Relaxed structures: Cd0.0625Mg0.9375Se0.6875Te0.3125/InAs on InAs(110)

Each layer is strained to the substrate's lattice, and an alloy is one quasirandom cell.

A superlattice of the two layers (As32Cd2In32Mg30Se22Te10), relaxed in r2SCAN:
128
Lattice="8.6069 0 0 0 12.172 0 0 0 34.5047" pbc="T T T"
Cd 0.002 12.08 0.952
Te 6.442 4.581 1.113
Se 2.208 10.547 1.109
Se 6.397 10.544 1.143
Mg 4.298 12.078 1.114
Te 2.165 4.572 1.165
Mg 0.005 6.286 1.16
Mg 4.298 6.315 1.177
Mg 6.322 2.839 3.247
Se 4.271 1.332 3.285
Te 0.03 1.383 3.342
Se 0.017 7.688 3.31
Mg 2.156 9.144 3.288
Mg 6.448 9.107 3.319
Mg 2.288 2.954 3.4
Se 4.283 7.676 3.364
Mg 0.115 6.031 5.294
Se 2.199 4.514 5.44
Te 6.414 4.519 5.409
Se 2.198 10.605 5.425
Se 6.41 10.604 5.432
Mg 4.304 12.09 5.434
Mg 4.195 6.158 5.463
Mg 0.001 11.941 5.558
Se 0.025 1.406 7.532
Mg 2.16 2.895 7.476
Te 0.012 7.649 7.54
Se 4.278 1.376 7.571
Mg 6.449 2.789 7.561
Se 4.289 7.641 7.572
Mg 2.275 9.203 7.573
Mg 6.331 9.181 7.568
Te 2.185 4.503 9.737
Te 6.418 4.511 9.725
Mg 4.294 6.269 9.746
Se 2.245 10.561 9.743
Se 6.363 10.563 9.744
Cd 0.01 12.013 9.693
Mg 4.291 12.116 9.741
Mg 0.003 6.161 9.853
Se 4.274 1.341 11.915
Mg 6.312 2.867 11.91
Se 0.014 7.693 11.915
Se 4.286 7.662 11.926
Mg 2.165 9.144 11.897
Mg 6.437 9.12 11.905
Te 0.024 1.399 12.009
Mg 2.296 2.968 12.013
Mg 0.115 6.019 13.879
Mg 4.195 6.153 14.034
Se 2.196 10.594 14.04
Se 6.41 10.594 14.032
Se 2.197 4.523 14.051
Te 6.417 4.528 14.076
Mg 4.303 12.088 14.059
Mg 0 11.941 14.228
Te 0.015 7.617 16.14
Se 0.025 1.457 16.195
Se 4.277 1.46 16.155
Mg 2.153 2.987 16.154
Se 4.286 7.586 16.183
Mg 2.282 9.187 16.186
Mg 6.322 9.156 16.159
Mg 6.453 2.873 16.289
As 2.158 4.518 18.25
As 6.448 4.521 18.287
As 2.165 10.677 18.285
As 6.441 10.679 18.252
In 4.299 6.021 18.42
In 4.299 -0.001 18.46
In 0.003 5.989 18.476
In 0.004 12.141 18.452
In 6.454 9.208 20.438
As 4.307 1.607 20.526
As 8.604 1.602 20.504
In 2.155 3.124 20.473
In 6.453 3.136 20.505
As 4.306 7.667 20.47
As 8.604 7.667 20.499
In 2.152 9.196 20.456
In 0.001 0.052 22.638
As 2.149 4.63 22.641
In 4.303 6.154 22.64
As 2.15 10.694 22.634
As 6.457 10.694 22.627
In 4.303 0.044 22.651
As 6.458 4.636 22.665
In 0.001 6.163 22.668
As 0.001 1.574 24.789
As 4.303 1.571 24.804
In 2.153 3.1 24.79
In 6.454 3.096 24.8
As 0.001 7.677 24.822
As 4.303 7.673 24.797
In 2.154 9.195 24.803
In 6.455 9.194 24.798
In 0.001 0.057 26.943
As 2.154 4.628 26.941
As 6.454 4.631 26.94
In 4.304 0.061 26.969
In 0.001 6.149 26.97
In 4.303 6.152 26.953
As 2.153 10.707 26.962
As 6.455 10.706 26.962
As 0.001 1.596 29.079
As 4.303 1.592 29.118
In 2.154 3.12 29.1
In 6.454 3.117 29.088
As 0.001 7.652 29.138
As 4.303 7.653 29.123
In 2.153 9.178 29.113
In 6.455 9.178 29.117
In 0.001 0.075 31.225
As 6.456 4.636 31.242
As 2.155 10.734 31.244
In 4.304 0.085 31.284
As 2.152 4.631 31.266
In 0.001 6.17 31.331
In 4.304 6.162 31.309
As 6.454 10.734 31.251
In 2.18 2.969 33.299
In 6.428 2.977 33.267
In 2.162 9.128 33.315
In 6.446 9.135 33.332
As 8.604 1.518 33.404
As 4.308 1.458 33.52
As 4.305 7.648 33.477
As -0.001 7.668 33.495
